Relaxed structures from a DFT study of V on Cu's site at the intrinsic stacking fault on (111) in Cu (Fm-3m)

They can include metastable forms and reference structures, such as a clean host or a free molecule. Learned potentials proposed many of the starting structures, and made any amorphous part.

A guest at one site (Cu131V, net moment 2.6 μB), relaxed in r2SCAN:
132
Lattice="7.5852 -4.3793 0 0 8.7586 0 0 0 22.7193" pbc="T T T"
Cu 5.057 -2.92 2.059
Cu 7.556 -2.92 2.059
Cu 3.807 -0.755 2.059
Cu 6.321 -0.73 2.059
V 2.528 1.46 2.059
Cu 5.086 1.46 2.059
Cu 6.321 3.649 2.059
Cu 1.25 3.674 2.059
Cu 3.807 3.674 2.059
Cu 0 5.839 2.059
Cu 2.528 5.839 2.059
Cu 1.25 8.004 2.059
Cu 5.067 -1.464 4.13
Cu 2.528 -1.448 4.123
Cu 6.329 0.723 4.13
Cu 0.01 2.914 4.123
Cu 5.047 2.914 4.123
Cu 7.575 2.916 4.13
Cu 1.266 5.12 4.13
Cu 3.791 5.12 4.13
Cu 6.313 5.102 4.13
Cu 1.248 0.72 4.154
Cu 3.809 0.72 4.154
Cu 2.528 2.938 4.154
Cu 3.793 -2.186 6.192
Cu 6.324 -2.192 6.192
Cu 2.528 0 6.202
Cu 5.067 -0.006 6.206
Cu 1.264 2.19 6.202
Cu 3.793 2.19 6.202
Cu 6.318 2.187 6.192
Cu 0.004 4.378 6.192
Cu 2.528 4.392 6.206
Cu 5.053 4.378 6.192
Cu 7.575 4.373 6.206
Cu 1.264 6.573 6.192
Cu 5.057 -2.92 8.255
Cu 7.584 -2.92 8.257
Cu 3.794 -0.73 8.257
Cu 6.326 -0.733 8.262
Cu 2.528 1.46 8.261
Cu 5.058 1.459 8.257
Cu 6.316 3.647 8.262
Cu 1.264 3.65 8.257
Cu 3.793 3.65 8.257
Cu 0 5.839 8.255
Cu 2.528 5.845 8.262
Cu 1.263 8.028 8.257
Cu 6.321 -3.649 10.322
Cu 2.528 -1.457 10.325
Cu 5.056 -1.46 10.322
Cu 1.263 0.729 10.322
Cu 3.793 0.729 10.322
Cu 6.321 0.73 10.322
Cu 0.002 2.918 10.325
Cu 2.528 2.92 10.322
Cu 5.055 2.918 10.325
Cu 1.264 5.109 10.322
Cu 3.793 5.109 10.322
Cu 0.001 7.299 10.322
Cu 5.057 -2.92 12.392
Cu 1.263 -0.729 12.395
Cu 3.794 -0.729 12.395
Cu 6.321 -0.73 12.392
Cu 0 1.459 12.395
Cu 2.528 1.46 12.39
Cu 5.057 1.459 12.395
Cu 1.265 3.65 12.395
Cu 3.792 3.65 12.395
Cu 6.321 3.649 12.392
Cu 0 5.839 12.392
Cu 2.528 5.839 12.392
Cu 6.32 -3.65 14.458
Cu 2.528 -1.459 14.457
Cu 5.057 -1.46 14.458
Cu 1.266 0.731 14.458
Cu 3.791 0.731 14.458
Cu 6.322 0.73 14.458
Cu 0 2.919 14.457
Cu 2.528 2.918 14.458
Cu 5.056 2.919 14.457
Cu 1.264 5.11 14.458
Cu 3.793 5.11 14.458
Cu -0.001 7.298 14.458
Cu 3.793 -2.189 16.519
Cu 6.321 -2.19 16.519
Cu 0.002 0.001 16.515
Cu 2.528 -0.001 16.519
Cu 5.055 0.001 16.515
Cu 1.264 2.19 16.519
Cu 3.793 2.19 16.519
Cu 6.321 2.189 16.519
Cu 0.001 4.379 16.519
Cu 2.528 4.377 16.515
Cu 5.056 4.379 16.519
Cu 1.264 6.569 16.519
Cu 5.057 -2.92 18.582
Cu 7.584 -2.919 18.58
Cu 3.793 -0.731 18.58
Cu 6.316 -0.727 18.575
Cu 2.528 1.46 18.575
Cu 5.058 1.46 18.58
Cu 1.263 3.65 18.58
Cu 3.794 3.65 18.58
Cu 6.326 3.652 18.575
Cu 0 5.839 18.582
Cu 2.528 5.834 18.575
Cu 1.264 8.028 18.58
Cu 6.324 -3.647 20.646
Cu 5.053 -1.458 20.646
Cu 7.575 -1.454 20.631
Cu 1.264 0.73 20.635
Cu 3.793 0.73 20.635
Cu 6.318 0.732 20.646
Cu 2.528 2.92 20.635
Cu 5.067 2.926 20.631
Cu 1.264 5.105 20.646
Cu 3.793 5.105 20.646
Cu 0.004 7.301 20.646
Cu 2.528 7.287 20.631
Cu 6.313 -2.183 22.707
Cu 0.01 0.006 22.715
Cu 2.528 -0.019 22.683
Cu 5.046 0.006 22.715
Cu 7.575 0.004 22.707
Cu 1.248 2.199 22.683
Cu 3.809 2.199 22.683
Cu 6.329 2.196 22.707
Cu 2.528 4.367 22.715
Cu 5.067 4.383 22.707
Cu 1.266 6.559 22.707
Cu 3.791 6.559 22.707

A guest at one site (Cu131V, net moment 2.7 μB), relaxed in r2SCAN:
132
Lattice="7.5852 -4.3793 0 0 8.7586 0 0 0 22.7193" pbc="T T T"
Cu 5.057 -2.92 2.055
Cu 7.584 -2.919 2.055
Cu 3.791 -0.729 2.052
Cu 6.321 -0.73 2.055
Cu 2.529 1.46 2.055
Cu 5.057 1.459 2.055
Cu 1.264 3.647 2.052
Cu 3.792 3.65 2.055
Cu 6.323 3.65 2.052
Cu 0 5.839 2.055
Cu 2.529 5.839 2.055
Cu 1.264 8.028 2.055
Cu 6.32 -3.649 4.116
Cu 5.052 -1.457 4.112
Cu 7.584 -1.459 4.116
Cu 1.264 0.73 4.11
Cu 3.794 0.73 4.116
Cu 6.321 0.73 4.121
Cu 2.529 2.92 4.116
Cu 5.062 2.922 4.112
Cu 1.264 5.104 4.112
Cu 3.793 5.109 4.121
Cu 0 7.298 4.116
Cu 2.528 7.298 4.116
Cu 3.788 -2.187 6.184
Cu 6.31 -2.183 6.167
Cu 0 0 6.169
Cu 2.528 0 6.169
Cu 5.052 0.002 6.184
Cu 1.264 2.19 6.169
Cu 3.803 2.196 6.167
Cu 6.325 2.192 6.184
Cu 0 4.374 6.184
Cu 2.528 4.374 6.184
Cu 5.061 4.382 6.184
Cu 1.264 6.557 6.167
Cu 5.047 -2.91 8.243
Cu 7.569 -2.91 8.216
Cu 6.308 -0.726 8.243
Cu 2.544 1.469 8.216
Cu 5.066 1.469 8.243
Cu 3.805 3.653 8.243
Cu 0.003 5.826 8.243
Cu 2.525 5.826 8.243
Cu 1.264 8.01 8.216
Cu 3.778 -0.721 8.255
Cu 1.264 3.632 8.255
Cu 6.336 3.658 8.255
Cu 5.046 -1.453 10.319
Cu 7.558 -1.44 10.318
V 1.264 0.73 10.32
Cu 3.823 0.743 10.318
Cu 6.321 0.73 10.318
Cu 2.555 2.939 10.318
Cu 5.068 2.926 10.319
Cu 7.582 2.887 10.318
Cu 1.264 5.097 10.319
Cu 3.793 5.109 10.318
Cu 6.291 5.123 10.318
Cu 2.532 7.266 10.318
Cu 5.048 -2.913 12.399
Cu 7.568 -2.91 12.424
Cu 3.779 -0.722 12.391
Cu 6.311 -0.726 12.399
Cu 2.546 1.47 12.424
Cu 5.066 1.467 12.399
Cu 1.264 3.634 12.391
Cu 3.803 3.654 12.399
Cu 6.334 3.657 12.391
Cu 0.001 5.828 12.399
Cu 2.527 5.828 12.399
Cu 1.264 8.009 12.424
Cu 5.055 -1.459 14.462
Cu 7.583 -1.454 14.476
Cu 1.264 0.73 14.472
Cu 3.799 0.729 14.476
Cu 6.321 0.73 14.465
Cu 2.53 2.926 14.476
Cu 5.058 2.92 14.462
Cu 7.581 2.915 14.476
Cu 1.264 5.107 14.462
Cu 3.793 5.109 14.465
Cu 6.315 5.108 14.476
Cu 2.533 7.294 14.476
Cu 3.797 -2.191 16.53
Cu 6.321 -2.19 16.53
Cu 0 0 16.53
Cu 2.529 0 16.53
Cu 5.06 -0.003 16.53
Cu 1.264 2.19 16.53
Cu 3.792 2.19 16.53
Cu 6.317 2.188 16.53
Cu 0.001 4.384 16.53
Cu 2.528 4.384 16.53
Cu 5.053 4.376 16.53
Cu 1.264 6.569 16.53
Cu 1.264 -0.73 18.591
Cu 3.793 -0.73 18.589
Cu 6.323 -0.73 18.592
Cu 0 1.46 18.591
Cu 2.529 1.46 18.591
Cu 5.056 1.458 18.592
Cu 7.584 1.461 18.592
Cu 1.264 3.65 18.589
Cu 3.791 3.649 18.592
Cu 6.321 3.649 18.589
Cu 2.529 5.841 18.592
Cu 5.058 5.837 18.592
Cu 1.264 0.73 20.649
Cu 6.321 -3.651 20.653
Cu 2.529 -1.459 20.653
Cu 5.057 -1.46 20.651
Cu 3.792 0.729 20.653
Cu 6.321 0.73 20.652
Cu 0.001 2.92 20.653
Cu 2.527 2.92 20.653
Cu 5.057 2.92 20.651
Cu 1.264 5.109 20.651
Cu 3.793 5.109 20.652
Cu -0.001 7.3 20.653
Cu 3.793 -2.19 22.713
Cu 6.321 -2.19 22.712
Cu 0.001 0.001 22.713
Cu 2.527 0.001 22.713
Cu 5.057 0 22.713
Cu 1.264 2.188 22.713
Cu 3.792 2.19 22.712
Cu 6.321 2.189 22.713
Cu 0 4.38 22.713
Cu 2.528 4.38 22.713
Cu 5.056 4.379 22.713
Cu 1.264 6.569 22.712

A guest at one site (Cu131V, net moment 2.6 μB), relaxed in r2SCAN:
132
Lattice="7.5852 -4.3793 0 0 8.7586 0 0 0 22.7193" pbc="T T T"
Cu 6.316 -0.727 2.048
Cu 2.528 1.46 2.048
Cu 6.326 3.652 2.048
Cu 2.528 5.834 2.048
Cu 5.057 -2.92 2.055
Cu 7.584 -2.919 2.053
Cu 3.793 -0.731 2.053
Cu 5.058 1.46 2.053
Cu 1.263 3.65 2.053
Cu 3.794 3.65 2.053
Cu 0 5.839 2.055
Cu 1.264 8.028 2.053
Cu 6.324 -3.647 4.119
Cu 5.053 -1.458 4.119
Cu 7.575 -1.454 4.104
Cu 1.264 0.73 4.108
Cu 3.793 0.73 4.108
Cu 6.318 0.732 4.119
Cu 2.528 2.92 4.108
Cu 5.067 2.926 4.104
Cu 1.264 5.105 4.119
Cu 3.793 5.105 4.119
Cu 0.004 7.301 4.119
Cu 2.528 7.287 4.104
Cu 6.313 -2.183 6.18
Cu 0.01 0.006 6.188
Cu 2.528 -0.019 6.157
Cu 5.047 0.006 6.188
Cu 7.575 0.004 6.18
Cu 1.248 2.199 6.157
Cu 3.809 2.199 6.157
Cu 6.329 2.196 6.18
Cu 2.528 4.368 6.188
Cu 5.066 4.383 6.18
Cu 1.266 6.559 6.18
Cu 3.791 6.559 6.18
Cu 5.057 -2.92 8.249
Cu 0 5.839 8.249
Cu 7.557 -2.919 8.251
Cu 3.806 -0.755 8.251
Cu 6.32 -0.729 8.251
V 2.528 1.46 8.255
Cu 5.085 1.461 8.251
Cu 6.322 3.65 8.251
Cu 1.249 3.674 8.251
Cu 3.808 3.674 8.251
Cu 2.528 5.838 8.251
Cu 1.251 8.003 8.251
Cu 5.065 -1.464 10.324
Cu 2.528 -1.449 10.321
Cu 1.246 0.719 10.348
Cu 3.811 0.719 10.348
Cu 6.329 0.725 10.324
Cu 0.01 2.914 10.321
Cu 2.528 2.941 10.348
Cu 5.047 2.914 10.321
Cu 7.577 2.915 10.324
Cu 1.265 5.118 10.324
Cu 3.792 5.118 10.324
Cu 6.313 5.104 10.324
Cu 5.057 -2.92 12.397
Cu 7.579 -2.917 12.408
Cu 3.794 -0.736 12.408
Cu 6.32 -0.729 12.394
Cu 2.528 1.46 12.401
Cu 5.063 1.462 12.408
Cu 1.259 3.654 12.408
Cu 3.798 3.654 12.408
Cu 6.322 3.65 12.394
Cu 0 5.839 12.397
Cu 2.528 5.838 12.394
Cu 1.263 8.022 12.408
Cu 5.06 -1.462 14.467
Cu 7.583 -1.459 14.467
Cu 1.265 0.73 14.465
Cu 3.792 0.73 14.465
Cu 6.324 0.728 14.467
Cu 2.528 2.919 14.465
Cu 5.059 2.921 14.467
Cu 7.582 2.918 14.467
Cu 1.264 5.113 14.467
Cu 3.793 5.113 14.467
Cu 6.318 5.108 14.467
Cu 2.528 7.297 14.467
Cu 3.793 -2.188 16.529
Cu 6.322 -2.191 16.529
Cu 0 0 16.524
Cu 2.528 0 16.526
Cu 5.057 0 16.524
Cu 1.264 2.19 16.526
Cu 3.793 2.19 16.526
Cu 6.32 2.188 16.529
Cu 0.002 4.379 16.529
Cu 2.528 4.38 16.524
Cu 5.055 4.379 16.529
Cu 1.263 6.57 16.529
Cu 5.057 -2.92 18.588
Cu 1.264 -0.729 18.588
Cu 3.793 -0.729 18.588
Cu 6.321 -0.73 18.587
Cu 0.001 1.459 18.588
Cu 2.528 1.46 18.584
Cu 5.056 1.459 18.588
Cu 1.265 3.649 18.588
Cu 3.791 3.649 18.588
Cu 6.321 3.65 18.587
Cu 0 5.839 18.588
Cu 2.528 5.839 18.587
Cu 6.321 -3.65 20.649
Cu 2.528 -1.46 20.648
Cu 5.057 -1.46 20.649
Cu 1.266 0.731 20.648
Cu 3.791 0.731 20.648
Cu 6.321 0.73 20.649
Cu 0 2.92 20.648
Cu 2.528 2.918 20.648
Cu 5.057 2.92 20.648
Cu 1.264 5.11 20.649
Cu 3.793 5.11 20.649
Cu 0 7.299 20.649
Cu 3.793 -2.189 22.711
Cu 6.321 -2.19 22.711
Cu 0.002 0.001 22.707
Cu 2.528 -0.001 22.71
Cu 5.055 0.001 22.707
Cu 1.264 2.19 22.71
Cu 3.793 2.19 22.71
Cu 6.321 2.189 22.711
Cu 0 4.379 22.711
Cu 2.528 4.377 22.707
Cu 5.056 4.379 22.711
Cu 1.264 6.569 22.711

A guest at one site (Cu131V, net moment 2.6 μB), relaxed in r2SCAN:
132
Lattice="7.5852 -4.3793 0 0 8.7586 0 0 0 22.7193" pbc="T T T"
Cu 5.046 -2.913 2.04
Cu 1.264 -0.73 2.044
Cu 0 1.46 2.044
Cu 2.539 1.466 2.04
Cu 6.321 3.649 2.044
Cu 0 5.827 2.04
Cu 3.789 -0.728 2.055
Cu 6.321 -0.734 2.055
Cu 5.06 1.462 2.055
Cu 1.265 3.645 2.055
Cu 3.796 3.652 2.055
Cu 2.525 5.841 2.055
Cu 6.304 -3.64 4.092
Cu 2.518 -1.454 4.124
Cu 5.047 -1.456 4.116
Cu 1.281 0.739 4.092
Cu 3.801 0.737 4.116
Cu 6.323 0.719 4.116
Cu 0 2.908 4.124
Cu 2.538 2.923 4.116
Cu 5.067 2.926 4.124
Cu 1.263 5.099 4.116
Cu 3.784 5.116 4.116
Cu 0 7.28 4.092
Cu 3.792 -2.189 6.187
Cu 6.306 -2.165 6.188
V 0 0 6.186
Cu 2.557 0 6.188
Cu 5.057 0 6.187
Cu 1.279 2.214 6.188
Cu 3.793 2.19 6.187
Cu 6.307 2.165 6.188
Cu 0 4.379 6.187
Cu 2.528 4.379 6.187
Cu 5.028 4.38 6.188
Cu 1.278 6.544 6.188
Cu 5.067 -2.925 8.251
Cu 1.281 -0.739 8.281
Cu 3.801 -0.736 8.257
Cu 6.323 -0.72 8.257
Cu 0 1.479 8.281
Cu 2.519 1.454 8.251
Cu 5.047 1.456 8.257
Cu 3.784 3.643 8.257
Cu 6.305 3.64 8.281
Cu 1.263 3.66 8.257
Cu 2.538 5.835 8.257
Cu 0 5.85 8.251
Cu 6.321 -3.649 10.333
Cu 2.539 -1.466 10.337
Cu 5.06 -1.461 10.323
Cu 1.264 0.73 10.333
Cu 3.79 0.727 10.323
Cu 6.32 0.734 10.323
Cu 0 2.931 10.337
Cu 2.525 2.918 10.323
Cu 5.046 2.914 10.337
Cu 1.265 5.113 10.323
Cu 3.796 5.107 10.323
Cu 0 7.299 10.333
Cu 5.055 -2.918 12.399
Cu 1.265 -0.73 12.399
Cu 3.796 -0.729 12.4
Cu 6.319 -0.728 12.4
Cu 0 1.461 12.399
Cu 2.531 1.461 12.399
Cu 5.056 1.457 12.4
Cu 6.32 3.649 12.399
Cu 1.266 3.652 12.4
Cu 3.79 3.65 12.4
Cu 0 5.837 12.399
Cu 2.529 5.836 12.4
Cu 6.32 -3.649 14.463
Cu 2.529 -1.46 14.462
Cu 5.058 -1.46 14.465
Cu 1.265 0.73 14.463
Cu 3.792 0.729 14.465
Cu 6.32 0.731 14.465
Cu 0 2.92 14.462
Cu 2.527 2.92 14.465
Cu 5.057 2.919 14.462
Cu 1.265 5.11 14.465
Cu 3.793 5.108 14.465
Cu 0 7.298 14.463
Cu 3.792 -2.19 16.523
Cu 6.322 -2.19 16.525
Cu 0 0 16.521
Cu 2.528 -0.001 16.525
Cu 5.057 0 16.525
Cu 1.263 2.19 16.525
Cu 3.793 2.19 16.523
Cu 6.32 2.191 16.525
Cu 0 4.379 16.523
Cu 2.528 4.379 16.525
Cu 5.057 4.378 16.525
Cu 1.265 6.57 16.525
Cu 5.057 -2.92 18.584
Cu 1.263 -0.729 18.584
Cu 3.793 -0.73 18.585
Cu 6.321 -0.729 18.585
Cu 0 1.458 18.584
Cu 2.528 1.46 18.584
Cu 5.056 1.46 18.585
Cu 1.264 3.65 18.585
Cu 3.792 3.649 18.585
Cu 6.323 3.65 18.584
Cu 0 5.839 18.584
Cu 2.529 5.839 18.585
Cu 6.32 -3.649 20.646
Cu 2.527 -1.459 20.643
Cu 5.057 -1.46 20.646
Cu 1.265 0.73 20.646
Cu 3.792 0.73 20.646
Cu 6.321 0.73 20.646
Cu 0 2.917 20.643
Cu 2.528 2.919 20.646
Cu 5.059 2.921 20.643
Cu 1.264 5.11 20.646
Cu 3.793 5.109 20.646
Cu 0 7.298 20.646
Cu 3.788 -2.187 22.703
Cu 6.32 -2.189 22.708
Cu 0 0 22.703
Cu 2.529 0.001 22.708
Cu 5.057 0 22.71
Cu 1.265 2.19 22.708
Cu 3.797 2.192 22.703
Cu 6.321 2.189 22.708
Cu 0 4.374 22.703
Cu 2.528 4.379 22.71
Cu 5.056 4.38 22.708
Cu 1.264 6.568 22.708

A guest at one site (Cu131V, net moment 2.6 μB), relaxed in r2SCAN:
132
Lattice="7.5852 -4.3793 0 0 8.7586 0 0 0 22.7193" pbc="T T T"
Cu 5.067 -2.925 2.059
Cu 1.281 -0.739 2.09
Cu 3.801 -0.737 2.066
Cu 6.323 -0.719 2.066
Cu 0 1.479 2.09
Cu 2.518 1.454 2.059
Cu 5.047 1.456 2.066
Cu 3.784 3.643 2.066
Cu 6.305 3.64 2.09
Cu 1.263 3.66 2.066
Cu 2.538 5.835 2.066
Cu 0 5.851 2.059
Cu 6.321 -3.649 4.139
Cu 2.539 -1.466 4.143
Cu 5.06 -1.461 4.128
Cu 1.264 0.73 4.139
Cu 3.789 0.728 4.128
Cu 6.321 0.734 4.128
Cu 0 2.932 4.143
Cu 2.525 2.918 4.128
Cu 5.046 2.913 4.143
Cu 1.265 5.113 4.128
Cu 3.796 5.107 4.128
Cu 0 7.299 4.139
Cu 3.797 -2.192 6.199
Cu 6.321 -2.189 6.194
Cu 0 0 6.198
Cu 2.529 -0.001 6.194
Cu 5.057 0 6.191
Cu 1.264 2.191 6.194
Cu 3.788 2.187 6.199
Cu 6.32 2.189 6.194
Cu 0 4.385 6.199
Cu 2.528 4.379 6.191
Cu 5.056 4.379 6.194
Cu 1.265 6.568 6.194
Cu 5.059 -2.921 8.257
Cu 1.265 -0.73 8.254
Cu 3.792 -0.729 8.254
Cu 6.321 -0.73 8.254
Cu 0 1.46 8.254
Cu 2.527 1.459 8.257
Cu 5.057 1.46 8.254
Cu 1.264 3.649 8.254
Cu 3.793 3.65 8.254
Cu 6.32 3.649 8.254
Cu 0 5.841 8.257
Cu 2.528 5.839 8.254
Cu 6.322 -3.65 10.32
Cu 2.528 -1.46 10.321
Cu 5.057 -1.459 10.319
Cu 1.263 0.729 10.32
Cu 3.793 0.73 10.319
Cu 6.321 0.729 10.319
Cu 0 2.92 10.321
Cu 2.529 2.92 10.319
Cu 5.057 2.92 10.321
Cu 1.264 5.109 10.319
Cu 3.792 5.109 10.319
Cu 0 7.3 10.32
Cu 5.057 -2.92 12.389
Cu 1.263 -0.729 12.39
Cu 3.793 -0.73 12.391
Cu 6.321 -0.729 12.391
Cu 0 1.458 12.39
Cu 2.528 1.46 12.389
Cu 5.057 1.459 12.391
Cu 1.264 3.65 12.391
Cu 3.792 3.649 12.391
Cu 6.322 3.65 12.39
Cu 0 5.839 12.389
Cu 2.529 5.839 12.391
Cu 6.32 -3.649 14.455
Cu 2.527 -1.459 14.452
Cu 5.057 -1.46 14.455
Cu 1.265 0.73 14.455
Cu 3.792 0.729 14.455
Cu 6.321 0.73 14.455
Cu 0 2.917 14.452
Cu 2.528 2.92 14.455
Cu 5.059 2.921 14.452
Cu 1.264 5.11 14.455
Cu 3.793 5.109 14.455
Cu 0 7.298 14.455
Cu 3.788 -2.187 16.511
Cu 6.32 -2.189 16.516
Cu 0 0 16.511
Cu 2.529 0.001 16.516
Cu 5.057 0 16.518
Cu 1.265 2.19 16.516
Cu 3.797 2.192 16.511
Cu 6.321 2.189 16.516
Cu 0 4.374 16.511
Cu 2.528 4.379 16.518
Cu 5.056 4.38 16.516
Cu 1.264 6.568 16.516
Cu 5.046 -2.913 18.567
Cu 1.264 -0.73 18.571
Cu 3.789 -0.728 18.582
Cu 6.321 -0.734 18.582
Cu 0 1.46 18.571
Cu 2.539 1.466 18.567
Cu 5.06 1.461 18.582
Cu 1.265 3.645 18.582
Cu 6.321 3.649 18.571
Cu 3.796 3.652 18.582
Cu 0 5.827 18.567
Cu 2.525 5.841 18.582
Cu 6.305 -3.64 20.619
Cu 5.047 -1.456 20.643
Cu 1.281 0.739 20.619
Cu 3.801 0.737 20.643
Cu 6.323 0.719 20.643
Cu 2.538 2.923 20.643
Cu 1.263 5.099 20.643
Cu 3.784 5.116 20.643
Cu 0 7.28 20.619
Cu 2.518 -1.454 20.651
Cu 0 2.908 20.651
Cu 5.067 2.925 20.651
Cu 3.793 -2.19 22.714
Cu 6.307 -2.165 22.714
V 0 0 22.714
Cu 2.557 0 22.714
Cu 5.057 0 22.714
Cu 1.279 2.215 22.714
Cu 3.793 2.19 22.714
Cu 6.307 2.165 22.714
Cu 0 4.379 22.714
Cu 2.528 4.379 22.714
Cu 5.028 4.379 22.714
Cu 1.279 6.544 22.714
